Relaxed point defects in NaLiMgZn2Sn2S8 (P-4)

Each is one defect in a periodic cell, named by the atoms that it adds and removes. Nearby atoms may have rearranged, and its site needn't be the most stable one. Unless it was free, the lattice is the bulk crystal's, which may come from another functional.

S in place of one Mg atom (Li4Mg3Na4S33Sn8Zn8, charge +4), loosely relaxed in r2SCAN:
60
Lattice="10.8406 0 0 0 10.8406 0 0 0 11.8446" pbc="T T T"
Na 5.387 5.364 0.045
Li 8.099 8.129 0.03
Li 8.286 2.539 0.1
Li 2.544 8.268 0.111
S 1.317 1.41 1.669
S 6.75 1.383 1.716
S 3.953 3.864 1.734
S 9.508 3.939 1.723
S 6.786 6.862 1.711
S 9.439 9.344 1.745
S 1.34 6.778 1.794
S 3.99 9.427 1.774
Zn 5.585 2.87 3.014
Zn 10.667 2.49 3.077
Sn 2.8 5.435 3.106
Sn 8.13 5.399 3.056
Zn 5.395 8.094 3.129
Sn 2.48 10.724 3.074
Sn 8.071 10.775 3.111
Zn 10.779 8.061 3.179
S 6.66 4.167 4.539
S 9.518 1.203 4.578
S 9.612 6.57 4.569
S 4.187 6.674 4.588
S 1.154 9.489 4.611
S 6.564 9.549 4.57
S 3.87 1.374 4.694
S 1.288 3.876 4.653
S 2.64 2.674 5.739
Mg 8.19 8.153 5.688
Mg 8.109 2.722 5.875
Mg 2.718 8.119 5.913
S 1.369 1.402 6.853
S 9.482 4.271 7.231
S 4.251 9.521 7.246
S 9.475 9.514 7.217
S 6.674 1.315 7.264
S 1.334 6.658 7.278
S 4.807 4.834 7.52
S 6.338 6.26 7.644
Zn 8.111 0.001 8.588
Sn 0.011 2.862 8.584
Zn 2.934 10.815 8.621
Sn 0.02 8.156 8.657
Zn 2.723 5.689 8.832
Sn 5.695 2.811 8.851
Zn 8.265 5.293 8.944
Sn 5.277 8.173 8.961
S 9.529 1.374 9.894
S 1.472 9.6 9.947
S 3.963 1.564 9.951
S 1.558 4.03 9.964
S 9.427 6.892 10.127
S 6.893 9.479 10.116
S 7.081 3.958 10.408
S 3.844 6.935 10.406
Na 5.287 0.048 11.769
Li 2.642 2.682 11.779
Na 0.038 5.359 11.766
Na 10.757 10.775 11.76

S in place of one Mg atom (Li4Mg3Na4S33Sn8Zn8, charge -2), loosely relaxed in r2SCAN:
60
Lattice="10.8406 0 0 0 10.8406 0 0 0 11.8446" pbc="T T T"
Na 5.397 5.463 0.031
Li 2.728 8.117 0.045
Li 8.191 8.152 0.02
Na 5.489 10.816 0.033
S 1.38 1.465 1.689
S 6.834 1.502 1.677
S 3.991 4.016 1.687
S 9.468 3.975 1.659
S 1.383 6.897 1.65
S 6.835 6.917 1.68
S 4.012 9.41 1.675
S 9.465 9.467 1.683
Sn 2.773 0.094 3.13
Sn 8.129 0.056 3.105
Zn 5.356 2.697 3.111
Zn 0.052 2.766 3.149
Sn 2.668 5.445 3.132
Sn 8.154 5.429 3.055
Zn 0.035 8.187 3.074
Zn 5.408 8.175 3.092
S 9.578 1.335 4.544
S 4.161 1.362 4.529
S 1.173 4.247 4.51
S 6.674 4.162 4.471
S 4.161 6.784 4.513
S 9.563 6.786 4.47
S 1.29 9.57 4.504
S 6.674 9.563 4.514
Mg 8.093 2.761 5.91
Mg 8.061 8.081 5.894
Mg 2.731 8.194 5.94
S 1.411 2.354 6.375
S 6.739 1.275 7.325
S 4.22 4.174 7.28
S 9.398 4.271 7.3
S 1.356 6.694 7.323
S 6.707 6.652 7.34
S 9.431 9.454 7.351
S 4.214 9.573 7.359
S 1.119 0.597 7.67
Sn 0.115 2.768 8.463
Zn 8.176 0.072 8.743
Sn 5.414 2.769 8.713
Zn 2.851 5.375 8.661
Zn 8.079 5.4 8.799
Sn 0.003 8.081 8.758
Sn 5.485 8.121 8.782
Zn 2.883 10.733 8.903
S 9.414 1.546 10.038
S 1.52 3.978 10.022
S 4.06 1.396 10.21
S 6.838 4.036 10.224
S 9.399 6.779 10.188
S 3.986 6.851 10.163
S 1.425 9.346 10.247
S 6.94 9.453 10.169
Na 10.801 0.112 11.758
Li 2.709 2.706 11.828
Li 8.154 2.726 11.789
Na 0.102 5.343 11.776

S in place of one Mg atom (Li4Mg3Na4S33Sn8Zn8, charge -4), loosely relaxed in r2SCAN:
60
Lattice="10.8406 0 0 0 10.8406 0 0 0 11.8446" pbc="T T T"
Li 8.032 2.594 0.006
Na 0.027 10.763 0.086
S 4.117 9.401 1.55
S 1.495 1.465 1.649
S 6.899 6.786 1.599
S 1.4 7.008 1.567
S 6.729 1.49 1.679
S 9.526 3.855 1.699
S 4.144 4.047 1.667
S 9.345 9.432 1.735
Sn 2.747 5.523 2.957
Zn 5.531 8.165 2.987
Zn 10.81 8.202 3.012
Sn 2.881 0.043 3.06
Zn 5.404 2.677 3.131
Sn 8.205 5.351 3.051
Zn 0.263 2.815 3.174
Sn 8.238 0.263 3.29
S 1.364 4.372 4.422
S 4.229 6.798 4.393
S 1.348 9.527 4.403
S 4.155 1.356 4.517
S 6.806 4.058 4.516
S 9.599 6.734 4.453
S 6.662 9.492 4.471
S 10.238 1.493 4.961
Mg 2.737 8.123 5.819
Mg 8.057 8.065 5.815
Mg 8.361 2.761 5.967
S 1.167 2.144 6.28
S 6.837 1.253 7.229
S 4.076 3.979 7.169
S 6.596 6.684 7.208
S 9.532 9.444 7.223
S 3.988 9.677 7.249
S 1.391 6.658 7.265
S 9.516 4.308 7.359
S 0.738 1.27 8.064
Sn 5.411 2.69 8.61
Zn 2.838 5.252 8.624
Zn 8.02 5.469 8.621
Sn 5.314 8.165 8.635
Sn 0.025 8.045 8.685
Zn 8.149 10.758 8.65
Zn 2.625 0.02 8.762
Sn 10.323 3.151 9.573
S 3.956 6.813 10.034
S 6.859 9.326 10.004
S 4.056 1.316 10.099
S 6.864 3.98 10.073
S 9.378 6.801 10.106
S 1.416 9.368 10.155
S 9.017 0.935 10.446
S 1.835 4.234 10.361
Na 5.414 5.43 11.703
Li 2.771 8.106 11.749
Na 5.65 10.836 11.737
Li 2.894 2.746 11.838
Na 0.031 5.416 11.838
Li 8.199 8.22 11.801

S in place of one Mg atom (Li4Mg3Na4S33Sn8Zn8, charge +3, atomic moments summing to 0.7 μB), loosely relaxed in r2SCAN:
60
Lattice="10.8406 0 0 0 10.8406 0 0 0 11.8446" pbc="T T T"
Na 5.453 5.475 0.014
Li 8.117 8.123 0.035
Li 8.238 2.571 0.113
Li 2.566 8.269 0.085
S 1.367 1.424 1.625
S 6.756 1.419 1.728
S 4.02 3.971 1.656
S 9.509 3.964 1.696
S 1.332 6.867 1.728
S 6.827 6.89 1.747
S 4.04 9.411 1.74
S 9.418 9.373 1.754
Zn 10.724 2.532 3.03
Zn 5.528 2.874 3.036
Sn 2.815 5.517 3.016
Sn 2.562 10.759 3.035
Sn 8.161 5.407 3.076
Sn 8.084 10.825 3.124
Zn 5.43 8.13 3.153
Zn 10.799 8.115 3.164
S 3.993 1.476 4.479
S 1.39 3.946 4.458
S 6.689 4.168 4.54
S 9.566 1.252 4.552
S 9.658 6.598 4.568
S 4.18 6.713 4.566
S 1.201 9.547 4.576
S 6.598 9.582 4.595
S 2.764 2.796 5.473
Mg 8.239 8.183 5.686
Mg 8.135 2.719 5.898
Mg 2.699 8.135 5.916
S 1.156 1.101 7.205
S 6.685 1.301 7.277
S 9.532 4.167 7.301
S 1.308 6.657 7.277
S 4.159 9.55 7.292
S 9.457 9.503 7.294
S 4.776 4.798 7.491
S 6.293 6.24 7.653
Zn 2.722 0.055 8.608
Sn 10.822 2.658 8.684
Sn 0.016 8.124 8.715
Zn 8.065 10.821 8.669
Sn 5.645 2.78 8.849
Zn 2.672 5.584 8.805
Zn 8.282 5.219 8.938
Sn 5.183 8.15 8.945
S 3.982 1.5 9.991
S 1.518 3.963 9.995
S 9.37 1.34 10.075
S 9.394 6.844 10.139
S 6.846 9.385 10.116
S 1.457 9.516 10.055
S 7.023 3.956 10.395
S 3.78 6.866 10.377
Na 5.359 0.042 11.772
Li 2.716 2.712 11.76
Na 0.073 5.362 11.752
Na 10.767 10.772 11.8

S in place of one Mg atom (Li4Mg3Na4S33Sn8Zn8, charge +1, atomic moments summing to 0.7 μB), relaxed in r2SCAN:
60
Lattice="10.8406 0 0 0 10.8406 0 0 0 11.8446" pbc="T T T"
Li 2.741 8.183 0.006
Na 0.019 10.839 0.012
S 9.365 4.012 1.646
S 1.379 6.932 1.615
S 6.759 1.436 1.714
S 3.969 3.944 1.712
S 6.752 6.922 1.699
S 9.406 9.415 1.692
S 1.355 1.493 1.751
S 3.988 9.482 1.795
Zn 5.669 3.038 2.916
Sn 8.134 0.024 3.127
Zn 10.781 2.826 3.1
Sn 2.661 5.491 3.071
Sn 8.127 5.505 3.073
Zn 10.788 8.098 3.064
Zn 5.396 8.17 3.16
Sn 2.506 10.783 3.152
S 1.108 4.316 4.432
S 9.586 1.351 4.518
S 4.151 6.723 4.517
S 9.551 6.761 4.531
S 6.684 4.215 4.553
S 1.131 9.449 4.576
S 6.635 9.623 4.561
S 3.835 1.15 4.953
Mg 8.122 2.726 5.906
Mg 2.695 8.085 5.929
Mg 8.113 8.187 5.929
S 2.483 2.255 5.981
S 1.305 0.986 7.253
S 6.731 1.272 7.29
S 9.598 4.155 7.257
S 4.283 4.287 7.306
S 1.312 6.65 7.332
S 6.794 6.655 7.321
S 4.201 9.489 7.287
S 9.575 9.586 7.323
Sn 0.009 2.708 8.698
Sn 5.474 2.769 8.715
Zn 2.803 5.423 8.689
Zn 8.203 5.407 8.737
Zn 8.122 10.832 8.69
Sn 0.03 8.114 8.751
Sn 5.478 8.066 8.767
Zn 2.883 10.71 8.753
S 4.005 1.409 10.079
S 9.448 1.363 10.087
S 1.52 3.955 10.054
S 1.482 9.464 10.137
S 6.89 9.451 10.139
S 6.951 4.016 10.158
S 3.986 6.821 10.181
S 9.427 6.813 10.162
Li 2.718 2.64 11.812
Li 8.13 2.68 11.82
Na 0.06 5.352 11.792
Na 5.429 5.372 11.843
Li 8.116 8.132 11.835
Na 5.38 10.822 11.825

S in place of one Mg atom (Li4Mg3Na4S33Sn8Zn8, charge -1, atomic moments summing to 0.7 μB), loosely relaxed in r2SCAN:
60
Lattice="10.8406 0 0 0 10.8406 0 0 0 11.8446" pbc="T T T"
Li 2.692 2.717 0.016
Li 2.74 8.147 0.043
Li 8.133 8.164 0.009
S 1.414 1.448 1.701
S 6.853 1.474 1.671
S 4.044 3.985 1.652
S 9.47 3.966 1.692
S 1.416 6.901 1.65
S 6.854 6.887 1.693
S 4.062 9.4 1.661
S 9.471 9.413 1.682
Sn 8.145 0.018 3.084
Sn 2.812 0.058 3.119
Zn 0.077 2.747 3.142
Zn 5.383 2.682 3.106
Sn 2.699 5.405 3.079
Sn 8.166 5.422 3.092
Zn 5.422 8.139 3.091
Zn 0.05 8.156 3.086
S 4.217 1.314 4.51
S 9.587 1.318 4.523
S 6.678 4.147 4.495
S 1.236 4.213 4.495
S 4.168 6.73 4.494
S 9.603 6.758 4.504
S 6.694 9.547 4.507
S 1.302 9.559 4.497
Mg 8.085 2.703 5.88
Mg 2.701 8.109 5.887
Mg 8.128 8.127 5.887
S 2.027 2.603 6.784
S 6.702 1.257 7.305
S 9.486 4.173 7.264
S 4.178 4.289 7.304
S 1.307 6.667 7.334
S 6.732 6.683 7.312
S 4.132 9.549 7.3
S 9.5 9.536 7.366
S 1.025 0.846 7.454
Sn 5.355 2.73 8.679
Sn 0.046 2.781 8.66
Zn 2.775 5.438 8.744
Zn 8.08 5.355 8.728
Sn 5.457 8.141 8.75
Zn 8.14 0.077 8.754
Sn 10.802 8.058 8.767
Zn 2.717 10.654 8.786
S 3.883 1.384 10.067
S 9.388 1.492 10.131
S 1.473 4.045 10.134
S 6.81 3.989 10.146
S 9.326 6.763 10.157
S 3.992 6.878 10.172
S 1.387 9.357 10.215
S 6.879 9.49 10.155
Na 5.394 0.086 11.816
Na 10.82 0.08 11.825
Li 8.138 2.739 11.836
Na 0.007 5.425 11.841
Na 5.441 5.463 11.843

S in place of one Mg atom (Li4Mg3Na4S33Sn8Zn8, charge -3, atomic moments summing to 0.6 μB), loosely relaxed in r2SCAN:
60
Lattice="10.8406 0 0 0 10.8406 0 0 0 11.8446" pbc="T T T"
Li 7.997 2.65 0.042
Li 2.851 2.729 0.014
Na 0.007 5.453 0.007
Li 8.188 8.202 0.019
Na 0.007 10.793 0.095
S 4.134 4.035 1.644
S 6.888 6.823 1.63
S 1.415 7.002 1.572
S 4.08 9.396 1.602
S 1.495 1.466 1.656
S 6.76 1.457 1.664
S 9.484 3.891 1.655
S 9.373 9.434 1.753
Sn 2.77 5.522 2.961
Zn 0 8.198 3.035
Zn 5.514 8.181 3.023
Sn 2.865 0.059 3.103
Zn 5.423 2.666 3.099
Zn 0.219 2.839 3.1
Sn 8.196 5.377 3.057
Sn 8.233 0.237 3.297
S 1.307 4.391 4.372
S 4.245 6.773 4.418
S 4.203 1.357 4.515
S 6.799 4.063 4.504
S 9.593 6.741 4.472
S 1.346 9.533 4.451
S 6.659 9.501 4.501
S 10.208 1.503 4.879
Mg 2.753 8.108 5.83
Mg 8.04 8.059 5.833
Mg 8.337 2.737 5.924
S 1.22 2.192 6.124
S 4.028 4.012 7.217
S 6.819 1.279 7.256
S 6.649 6.629 7.265
S 1.352 6.675 7.274
S 9.464 9.462 7.271
S 4.09 9.606 7.26
S 9.541 4.25 7.373
S 0.877 1.088 7.815
Sn 5.407 2.732 8.623
Zn 2.782 5.306 8.642
Zn 8.075 5.428 8.692
Sn 0.008 8.08 8.695
Sn 5.368 8.106 8.683
Zn 2.753 10.801 8.749
Zn 8.09 10.776 8.699
Sn 10.557 2.884 9.243
S 4.041 1.353 10.103
S 6.852 4.009 10.109
S 3.921 6.812 10.078
S 9.377 6.819 10.127
S 1.407 9.429 10.139
S 6.85 9.35 10.084
S 1.668 4.149 10.303
S 9.098 1.119 10.383
Na 5.429 5.476 11.746
Li 2.746 8.162 11.777
Na 5.538 10.834 11.788

S in place of one Zn atom (Li4Mg4Na4S33Sn8Zn7, charge +2), loosely relaxed in r2SCAN:
60
Lattice="10.8406 0 0 0 10.8406 0 0 0 11.8446" pbc="T T T"
S 6.859 1.476 1.673
S 4.003 3.911 1.664
S 6.888 6.801 1.684
S 1.378 6.876 1.691
S 9.491 9.372 1.681
S 3.925 9.486 1.692
S 9.625 3.826 1.917
S 1.151 1.661 1.979
Sn 2.815 5.499 3.033
Zn 5.411 8.136 3.046
Sn 8.054 10.735 3.041
Zn 5.433 2.698 3.069
Zn 0.003 8.12 3.131
S 10.804 2.743 3.273
Sn 8.075 5.486 3.292
Sn 2.751 10.781 3.322
S 4.24 6.759 4.49
S 6.596 9.502 4.491
S 9.437 1.038 4.633
S 4.187 1.353 4.569
S 6.651 4.07 4.558
S 1.415 4.364 4.622
S 9.598 6.745 4.608
S 1.226 9.509 4.619
Mg 8.073 2.627 5.978
Mg 2.759 2.779 5.992
Mg 2.749 8.073 5.968
Mg 8.076 8.169 5.965
S 1.311 1.263 7.231
S 9.525 4.131 7.232
S 6.663 1.194 7.322
S 4.176 4.211 7.325
S 1.284 6.653 7.291
S 6.701 6.671 7.304
S 4.138 9.566 7.299
S 9.549 9.589 7.282
Sn 5.421 2.701 8.74
Sn 10.838 2.696 8.662
Zn 2.719 5.447 8.707
Zn 8.139 5.408 8.667
Sn 10.835 8.123 8.72
Zn 2.702 10.83 8.663
Zn 8.117 10.794 8.704
Sn 5.417 8.118 8.757
S 3.939 1.39 10.116
S 9.427 1.353 10.073
S 6.903 4.007 10.12
S 1.401 4.05 10.071
S 9.39 6.783 10.107
S 1.441 9.463 10.104
S 3.958 6.814 10.163
S 6.872 9.43 10.157
Li 8.057 2.531 11.627
Li 2.82 2.913 11.585
Na 0.014 0.033 11.821
Na 5.41 0.027 11.817
Na 0.009 5.413 11.817
Na 5.438 5.39 11.814
Li 2.652 8.145 11.776
Li 8.181 8.12 11.775

S in place of one Zn atom (Li4Mg4Na4S33Sn8Zn7, charge +1, atomic moments summing to 0.7 μB), loosely relaxed in r2SCAN:
60
Lattice="10.8406 0 0 0 10.8406 0 0 0 11.8446" pbc="T T T"
Li 8.156 8.188 0.003
Na 0.008 0.146 0.07
S 9.149 4.104 1.454
S 4.127 3.999 1.642
S 6.782 1.376 1.724
S 1.363 6.882 1.686
S 6.776 7.002 1.72
S 3.993 9.354 1.71
S 9.483 9.436 1.731
S 1.657 1.548 1.825
Sn 2.861 5.541 2.952
Sn 8.071 5.465 3.049
S 0.492 2.724 3.064
Zn 5.484 2.716 3.117
Zn 10.806 8.127 3.146
Zn 5.41 8.138 3.178
Sn 8.068 10.782 3.164
Sn 2.849 10.711 3.285
S 1.467 3.994 4.388
S 6.651 4.162 4.524
S 9.59 6.666 4.517
S 4.252 1.293 4.588
S 4.144 6.715 4.577
S 1.236 9.539 4.592
S 6.616 9.492 4.603
S 9.456 1.077 4.737
Mg 8.073 2.708 5.91
Mg 8.125 8.073 5.926
Mg 2.67 8.11 5.995
Mg 2.79 2.576 6.054
S 1.252 1.215 7.319
S 6.667 1.243 7.293
S 4.093 4.169 7.309
S 9.533 4.15 7.267
S 6.68 6.646 7.298
S 1.253 6.658 7.325
S 4.09 9.573 7.332
S 9.519 9.567 7.286
Sn 5.399 2.699 8.727
Sn 10.79 2.699 8.725
Zn 2.681 5.423 8.726
Zn 8.121 5.402 8.683
Sn 5.411 8.113 8.74
Zn 2.665 10.805 8.744
Zn 8.095 10.83 8.684
Sn 10.789 8.131 8.751
S 3.941 1.384 10.135
S 9.355 1.37 10.12
S 1.395 4.034 10.12
S 6.858 4.004 10.098
S 3.951 6.801 10.148
S 9.33 6.815 10.126
S 6.861 9.438 10.123
S 1.378 9.461 10.179
Li 2.857 2.904 11.65
Li 7.992 2.645 11.776
Na 10.798 5.446 11.813
Na 5.558 5.501 11.802
Li 2.654 8.122 11.782
Na 5.393 10.804 11.824

Na in place of one S atom (Li4Mg4Na5S31Sn8Zn8, charge +1), relaxed in r2SCAN:
60
Lattice="10.8406 0 0 0 10.8406 0 0 0 11.8446" pbc="T T T"
Li 2.637 2.639 0.009
Na 0.012 10.827 0.013
Na 5.276 10.754 0.016
Li 2.693 8.195 0.055
S 6.817 1.348 1.638
S 1.411 6.806 1.647
S 9.452 9.309 1.637
S 1.372 1.43 1.697
S 4.028 3.881 1.7
S 9.351 3.984 1.673
S 6.737 6.874 1.674
S 3.878 9.45 1.784
Zn 5.828 3.029 2.775
Zn 10.825 2.707 2.996
Zn 5.306 8.165 3.029
Sn 8.239 10.807 3.042
Sn 2.75 5.431 3.076
Sn 8.148 5.521 3.073
Zn 0.08 8.131 3.08
Sn 2.807 0.257 3.364
S 1.207 4.157 4.433
S 6.742 9.499 4.443
S 9.597 1.316 4.487
S 6.687 4.161 4.522
S 4.167 6.712 4.531
S 9.608 6.737 4.516
S 1.187 9.529 4.505
Na 5.068 0.445 5.504
Mg 2.585 8.092 5.829
Mg 8.205 2.764 5.875
Mg 8.17 8.133 5.916
Mg 2.36 3.006 6.154
S 1.224 1.251 7.309
S 6.791 1.354 7.335
S 4.133 4.181 7.269
S 9.564 4.177 7.321
S 1.257 6.642 7.294
S 6.712 6.679 7.253
S 4.009 9.529 7.284
S 9.543 9.601 7.302
Zn 2.659 0.004 8.719
Zn 2.686 5.45 8.712
Zn 8.13 5.461 8.694
Sn 5.415 8.112 8.696
Sn 10.832 8.127 8.728
Zn 8.143 10.79 8.733
Sn 10.789 2.702 8.797
Sn 5.4 2.751 8.767
S 3.954 1.392 10.103
S 1.462 4.01 10.13
S 6.856 4.075 10.127
S 9.365 6.835 10.132
S 3.933 6.852 10.101
S 1.435 9.446 10.125
S 6.802 9.467 10.109
S 9.345 1.374 10.168
Li 8.087 2.714 11.801
Na 5.331 5.429 11.812
Na 10.8 5.387 11.815
Li 8.055 8.127 11.802

Na in place of one S atom (Li4Mg4Na5S31Sn8Zn8, charge +3), loosely relaxed in r2SCAN:
60
Lattice="10.8406 0 0 0 10.8406 0 0 0 11.8446" pbc="T T T"
Na 0.052 5.597 0.058
S 3.957 4.018 1.636
S 4.306 9.17 1.568
S 6.763 1.477 1.688
S 9.612 3.881 1.67
S 7.009 6.749 1.722
S 1.671 1.151 1.781
S 1.375 7.235 1.822
S 9.464 9.413 1.759
Sn 2.265 9.796 2.555
Zn 5.759 3.203 2.755
Zn 0.116 2.478 3.038
Sn 8.147 0.07 3.093
Sn 8.339 5.331 3.127
Sn 2.748 5.541 3.075
Zn 5.597 7.957 3.112
Zn 10.578 8.149 3.378
S 1.232 4.143 4.299
S 9.639 1.26 4.541
S 6.749 4.14 4.545
S 4.226 6.7 4.546
S 6.678 9.552 4.483
S 9.585 6.637 4.718
S 1.255 9.516 4.675
Na 4.871 0.486 5.519
Mg 8.238 2.721 5.938
Mg 2.698 7.99 5.982
Mg 8.094 8.153 5.973
Mg 1.923 3.541 6.506
S 6.742 1.321 7.292
S 1.207 1.379 7.343
S 4.097 4.236 7.29
S 9.62 4.159 7.346
S 6.674 6.673 7.266
S 4.002 9.535 7.342
S 9.579 9.591 7.272
S 1.302 6.572 7.366
Zn 2.611 0.056 8.707
Sn 5.385 2.766 8.728
Zn 8.123 5.455 8.677
Sn 5.427 8.114 8.733
Sn 10.81 8.104 8.739
Zn 8.124 10.785 8.686
Zn 2.725 5.409 8.845
Sn 10.724 2.68 8.915
S 3.943 1.407 10.071
S 6.872 4.053 10.09
S 4.004 6.8 10.149
S 9.361 6.809 10.132
S 6.853 9.448 10.112
S 1.4 9.469 10.12
S 9.24 1.351 10.204
S 1.402 4.015 10.242
Li 2.811 8.17 11.618
Na 5.403 0.077 11.763
Na 10.808 0.072 11.832
Li 2.71 2.626 11.765
Li 8.111 2.78 11.827
Na 5.491 5.472 11.825
Li 8.144 8.149 11.805

Na in place of one S atom (Li4Mg4Na5S31Sn8Zn8, charge -1), loosely relaxed in r2SCAN:
60
Lattice="10.8406 0 0 0 10.8406 0 0 0 11.8446" pbc="T T T"
Li 2.63 8.153 0.006
Li 2.936 2.271 0.833
S 6.711 1.464 1.629
S 1.304 6.813 1.634
S 9.508 9.527 1.587
S 9.441 3.956 1.718
S 4.051 4.111 1.701
S 6.841 6.961 1.666
S 3.971 9.422 1.702
S 1.202 1.43 1.987
Sn 8.107 0.049 3.015
Zn 10.769 8.175 3.025
Zn 5.415 2.731 3.123
Sn 8.101 5.446 3.055
Sn 2.644 5.477 3.135
Zn 5.4 8.17 3.077
Sn 2.665 10.818 3.193
Zn 10.738 2.796 3.308
S 4.122 1.345 4.546
S 9.494 1.29 4.547
S 6.645 4.173 4.5
S 4.127 6.79 4.523
S 9.542 6.769 4.462
S 1.184 9.508 4.546
S 6.658 9.574 4.451
S 1.262 4.184 4.614
Mg 8.105 2.752 5.935
Mg 8.062 8.146 5.861
Mg 2.703 8.24 5.925
Mg 2.657 2.683 6.044
S 6.865 1.121 7.119
S 9.478 4.223 7.235
S 1.348 6.604 7.155
S 9.593 9.446 7.235
S 6.591 6.77 7.271
S 1.11 1.369 7.376
S 3.971 9.71 7.433
S 4.199 3.893 7.482
Zn 3.235 5.808 8.112
Zn 8.271 0.017 8.578
Zn 8.039 5.388 8.609
Sn 10.797 7.953 8.677
Sn 5.424 8.285 8.741
Zn 2.369 0.06 8.829
Sn 0.026 3.023 8.973
Sn 5.691 2.204 9.064
Na 3.001 3.647 9.967
S 9.344 1.374 10.096
S 9.359 6.683 10.09
S 3.958 6.809 10.064
S 1.307 9.22 10.116
S 6.896 9.538 10.126
S 6.968 4.114 10.152
S 2.948 1.169 10.734
Na 5.199 0.102 11.66
Na 0.283 0.234 11.67
Na 0.038 5.187 11.68
Li 8.121 2.707 11.76
Na 5.535 5.512 11.784
Li 8.224 8.188 11.762

Na in place of one S atom (Li4Mg4Na5S31Sn8Zn8, charge -3), relaxed in r2SCAN:
60
Lattice="10.8406 0 0 0 10.8406 0 0 0 11.8446" pbc="T T T"
Li 2.807 2.951 0.383
S 9.551 9.539 1.535
S 6.727 1.516 1.634
S 6.81 6.938 1.619
S 9.502 4.033 1.684
S 3.997 9.423 1.656
S 1.283 6.826 1.798
S 1.352 1.637 1.852
S 4.172 4.131 1.909
Sn 8.17 0.095 2.94
Sn 8.135 5.493 3.032
Sn 2.727 0.087 3.07
Zn 5.422 8.21 3.059
Zn 10.813 8.258 3.063
Zn 5.466 2.73 3.228
Sn 2.711 5.517 3.226
Zn 10.828 2.849 3.25
S 6.746 9.628 4.389
S 9.554 1.336 4.478
S 6.748 4.194 4.521
S 9.568 6.832 4.451
S 1.238 9.645 4.487
S 4.146 1.339 4.581
S 4.168 6.892 4.574
S 1.294 4.197 4.665
Mg 8.147 2.724 5.935
Mg 8.182 8.281 5.862
Mg 2.708 8.345 5.951
Mg 2.734 2.754 6.093
S 6.767 6.844 7.105
S 6.863 1.185 7.183
S 9.489 4.19 7.24
S 1.528 6.636 7.26
S 9.676 9.537 7.31
S 4.043 9.806 7.339
S 4.313 4.071 7.444
S 1.197 1.489 7.531
Zn 8.068 5.537 8.504
Sn 5.142 7.95 8.637
Zn 3.337 5.917 8.657
Sn 0.071 7.964 8.679
Zn 8.042 10.665 8.654
Zn 2.539 0.028 8.84
Sn 5.672 2.429 9.067
Sn 10.523 2.942 9.146
Na 2.586 3.18 9.297
S 6.678 9.3 10.043
S 7.067 4.284 10.146
S 9.433 6.722 10.061
S 1.507 9.128 10.144
S 9.134 1.149 10.211
S 2.985 1.117 10.804
S 2.793 5.416 10.806
Na 5.266 0.126 11.601
Na 0.398 0.204 11.627
Na 0.224 5.238 11.597
Na 5.307 5.511 11.683
Li 8.164 8.182 11.655
Li 8.108 2.769 11.765
Li 2.557 7.667 11.775

Na in place of one S atom (Li4Mg4Na5S31Sn8Zn8, charge +2, atomic moments summing to 0.6 μB), relaxed in r2SCAN:
60
Lattice="10.8406 0 0 0 10.8406 0 0 0 11.8446" pbc="T T T"
S 1.384 1.421 1.669
S 6.793 1.364 1.654
S 4.031 3.873 1.703
S 9.398 3.957 1.674
S 1.415 6.844 1.653
S 6.81 6.844 1.675
S 3.985 9.32 1.686
S 9.46 9.323 1.663
Zn 5.869 3.096 2.766
Zn 10.809 2.671 3.039
Sn 8.214 10.818 3.048
Sn 2.754 5.433 3.059
Sn 8.212 5.499 3.087
Zn 0.034 8.086 3.084
Zn 5.396 8.076 3.066
Sn 2.661 10.784 3.083
S 1.218 4.138 4.391
S 6.694 9.526 4.449
S 9.603 1.283 4.507
S 6.732 4.182 4.536
S 4.18 6.689 4.53
S 1.194 9.506 4.54
S 9.628 6.745 4.556
Na 4.973 0.475 5.515
Mg 8.22 2.754 5.895
Mg 2.632 8.047 5.872
Mg 8.144 8.156 5.917
Mg 2.122 3.346 6.43
S 1.22 1.315 7.322
S 6.764 1.355 7.313
S 9.587 4.172 7.333
S 4.151 4.251 7.301
S 1.275 6.619 7.313
S 6.709 6.691 7.252
S 4.001 9.532 7.292
S 9.556 9.61 7.277
Zn 2.649 0.037 8.706
Zn 8.128 5.469 8.688
Sn 5.419 8.12 8.702
Sn 10.821 8.127 8.716
Zn 8.129 10.794 8.698
Sn 5.403 2.77 8.763
Zn 2.711 5.477 8.778
Sn 10.742 2.686 8.854
S 3.956 1.404 10.091
S 1.444 4.011 10.149
S 6.868 4.081 10.125
S 9.366 6.839 10.122
S 3.961 6.865 10.139
S 1.429 9.457 10.098
S 6.828 9.462 10.092
S 9.295 1.353 10.192
Li 2.684 2.666 11.796
Li 8.071 2.725 11.809
Na 5.358 5.428 11.825
Na 10.804 5.418 11.82
Li 2.652 8.142 11.779
Li 8.081 8.136 11.79
Na 5.323 10.788 11.806
Na 10.827 10.804 11.823
